Relaxed structures: Cmcm CaSO4(010) on I41/a HfGeO4(001)

1 cell of CaSO4(010) on 2 of HfGeO4(001), with [001] along [110]; the film is strained by −1.3% and −1.7% in the plane and +1.1% along its normal. The learned potential PET-MAD placed the film on the substrate, for up to three pairs of terminations. DFT then relaxed up to 6 Å on each side of the interface, with the rest of the substrate held and the rest of the film rigid, and the same atoms of each slab alone.

The interface (12 Ca, 14 Ge, 14 Hf, 104 O and 12 S atoms), relaxed in r2SCAN+rVV10:
156
Lattice="4.8456 4.8456 0 -4.8456 4.8456 0 0 0 50.4" pbc="T T F"
O 1.048 1.24 6.549
O -1.05 3.604 6.549
O 1.048 6.085 6.549
O -1.05 8.45 6.549
Ge 0 4.843 7.268
Ge 0 9.689 7.268
Hf 2.422 2.421 7.525
Hf 2.422 7.267 7.525
O -3.602 3.966 8.218
O 1.244 3.966 8.218
O -1.242 5.724 8.218
O 3.603 5.724 8.218
O 1.32 1.579 9.241
O -1.321 3.266 9.241
O 1.32 6.425 9.241
O -1.321 8.111 9.241
Ge 0 2.422 10.057
Hf -2.423 4.844 10.052
Hf 2.423 4.844 10.052
Ge 0 7.268 10.057
O -0.841 1.115 10.908
O 0.842 3.731 10.907
O -0.841 5.961 10.908
O 0.842 8.576 10.907
O -1.584 3.724 11.822
O 3.261 3.724 11.822
O -3.261 5.968 11.822
O 1.584 5.968 11.822
Hf 0 0 12.685
Ge -2.423 2.423 12.685
Ge 2.423 2.423 12.685
Hf 0 4.846 12.685
O -1.122 1.584 13.548
O 1.122 3.261 13.548
O -1.122 6.43 13.548
O 1.122 8.107 13.548
O -1.122 4.007 14.435
O 3.724 4.007 14.435
O -3.724 5.684 14.435
O 1.122 5.684 14.435
Hf 0 2.423 15.298
Ge -2.423 4.846 15.298
Ge 2.423 4.846 15.298
Hf 0 7.268 15.298
O -3.261 3.545 16.161
O 1.584 3.545 16.161
O -1.584 6.147 16.161
O 3.261 6.147 16.161
O 0.839 1.301 17.048
O -0.839 3.545 17.048
O 0.839 6.147 17.048
O -0.839 8.39 17.048
Ge 0 0 17.911
Hf -2.423 2.423 17.911
Hf 2.423 2.423 17.911
Ge 0 4.846 17.911
O -3.546 4.012 18.772
O 1.3 4.006 18.765
O -1.3 5.679 18.772
O 3.546 5.685 18.765
O 1.313 1.588 19.696
O -1.313 3.258 19.696
O 1.303 6.427 19.673
O -1.303 8.11 19.673
Ge 0 2.423 20.532
Hf 2.423 4.846 20.52
Ge 0 7.269 20.53
Hf -2.423 4.846 20.566
O -0.833 1.094 21.351
O 0.832 3.751 21.352
O -0.831 5.962 21.375
O 0.832 8.575 21.375
O 3.257 3.681 22.336
O 1.589 6.01 22.337
O -1.555 3.749 22.378
O -3.29 5.943 22.378
Hf 0.087 4.831 23.107
Hf 4.758 4.86 23.108
Ge -2.431 2.469 23.261
Ge -2.414 7.223 23.261
O -1.096 1.579 23.98
O 1.099 3.27 23.982
O -1.105 6.296 24.025
O 1.106 8.24 24.025
O 3.42 4.101 25.161
O 1.435 5.593 25.166
S 2.429 4.846 25.991
Ca 0.003 7.268 26.048
O -3.38 4.125 26.57
O -1.448 5.557 26.571
O 1.709 3.9 26.868
O 3.152 5.789 26.868
S -2.416 4.842 27.4
Ca 0.006 2.423 27.451
O -1.68 3.897 28.292
O -3.153 5.791 28.287
O 0.845 6.418 28.351
O -0.832 8.114 28.35
Ca 2.431 4.844 29.188
S 0.007 7.266 29.223
O -0.78 1.547 29.558
O 0.795 3.298 29.558
O -0.825 6.437 30.118
O 0.839 8.095 30.118
S 0.007 2.422 30.456
Ca -2.417 4.844 30.477
O 0.89 1.63 31.326
O -0.876 3.214 31.326
O 3.316 4.055 31.468
O 1.546 5.635 31.47
S 2.43 4.843 32.343
Ca 0.008 7.267 32.323
O -3.202 3.969 32.69
O -1.632 5.719 32.691
O 1.646 3.967 33.23
O 3.216 5.72 33.229
Ca 0.007 2.423 33.598
S -2.417 4.844 33.578
O -1.533 4.053 34.452
O -3.299 5.637 34.452
O 0.893 6.478 34.594
O -0.876 8.058 34.595
Ca 2.43 4.844 35.448
S 0.007 7.266 35.468
O -0.78 1.546 35.816
O 0.791 3.296 35.817
O -0.777 6.39 36.356
O 0.793 8.143 36.354
S 0.006 2.421 36.703
Ca -2.415 4.846 36.724
O 0.89 1.63 37.577
O -0.876 3.214 37.577
O 3.316 4.055 37.719
O 1.546 5.635 37.721
S 2.432 4.845 38.585
Ca 0.01 7.268 38.613
O -3.257 4.023 38.948
O -1.576 5.671 38.946
O 1.639 3.974 39.479
O 3.227 5.716 39.479
S -2.416 4.847 39.836
Ca 0.008 2.425 39.911
O -1.584 4.002 40.714
O -3.248 5.691 40.715
O 0.83 6.414 40.917
O -0.812 8.123 40.919
Ca 2.432 4.845 41.581
S 0.01 7.269 41.823
O -0.835 1.578 42.123
O 0.847 3.273 42.125
O -0.85 6.443 42.675
O 0.871 8.093 42.675
Ca -2.412 4.847 42.933
S 0.007 2.423 43.033
O 0.876 1.559 43.836
O -0.859 3.284 43.841

The strained slab of Cmcm CaSO4(010) alone (12 Ca, 48 O and 12 S atoms), relaxed in r2SCAN+rVV10:
72
Lattice="4.8456 4.8456 0 -4.8456 4.8456 0 0 0 32" pbc="T T F"
O 3.289 3.976 6.682
O 1.567 5.714 6.688
S 2.429 4.844 7.49
Ca 0.008 7.269 7.591
O -3.283 4.028 7.847
O -1.55 5.666 7.848
O 1.585 3.999 8.399
O 3.278 5.684 8.398
S -2.416 4.846 8.7
Ca 0.006 2.422 8.942
O -1.602 3.984 9.604
O -3.231 5.705 9.605
O 0.844 6.425 9.808
O -0.828 8.107 9.809
Ca 2.432 4.845 10.612
S 0.008 7.266 10.687
O -0.79 1.555 11.044
O 0.802 3.293 11.043
O -0.829 6.437 11.575
O 0.845 8.093 11.576
S 0.007 2.423 11.937
Ca -2.417 4.846 11.91
O 0.889 1.631 12.803
O -0.876 3.215 12.803
O 3.315 4.056 12.945
O 1.546 5.636 12.946
S 2.429 4.844 13.819
Ca 0.007 7.268 13.799
O -3.203 3.97 14.167
O -1.632 5.72 14.168
O 1.645 3.968 14.707
O 3.216 5.721 14.705
Ca 0.007 2.424 15.075
S -2.417 4.845 15.055
O -1.533 4.054 15.928
O -3.299 5.638 15.928
O 0.893 6.479 16.07
O -0.877 8.059 16.072
Ca 2.43 4.845 16.925
S 0.007 7.267 16.945
O -0.78 1.547 17.293
O 0.791 3.297 17.293
O -0.777 6.391 17.832
O 0.793 8.144 17.831
S 0.006 2.422 18.18
Ca -2.416 4.847 18.2
O 0.889 1.631 19.054
O -0.876 3.215 19.054
O 3.315 4.056 19.196
O 1.546 5.636 19.197
S 2.432 4.846 20.062
Ca 0.01 7.269 20.09
O -3.258 4.024 20.424
O -1.577 5.672 20.423
O 1.638 3.975 20.955
O 3.226 5.717 20.956
S -2.416 4.848 21.313
Ca 0.008 2.426 21.387
O -1.584 4.003 22.191
O -3.248 5.692 22.192
O 0.829 6.415 22.394
O -0.812 8.124 22.395
Ca 2.431 4.846 23.057
S 0.009 7.27 23.3
O -0.835 1.579 23.6
O 0.847 3.274 23.602
O -0.85 6.444 24.152
O 0.871 8.094 24.151
Ca -2.413 4.848 24.409
S 0.007 2.424 24.509
O 0.875 1.56 25.312
O -0.86 3.284 25.318
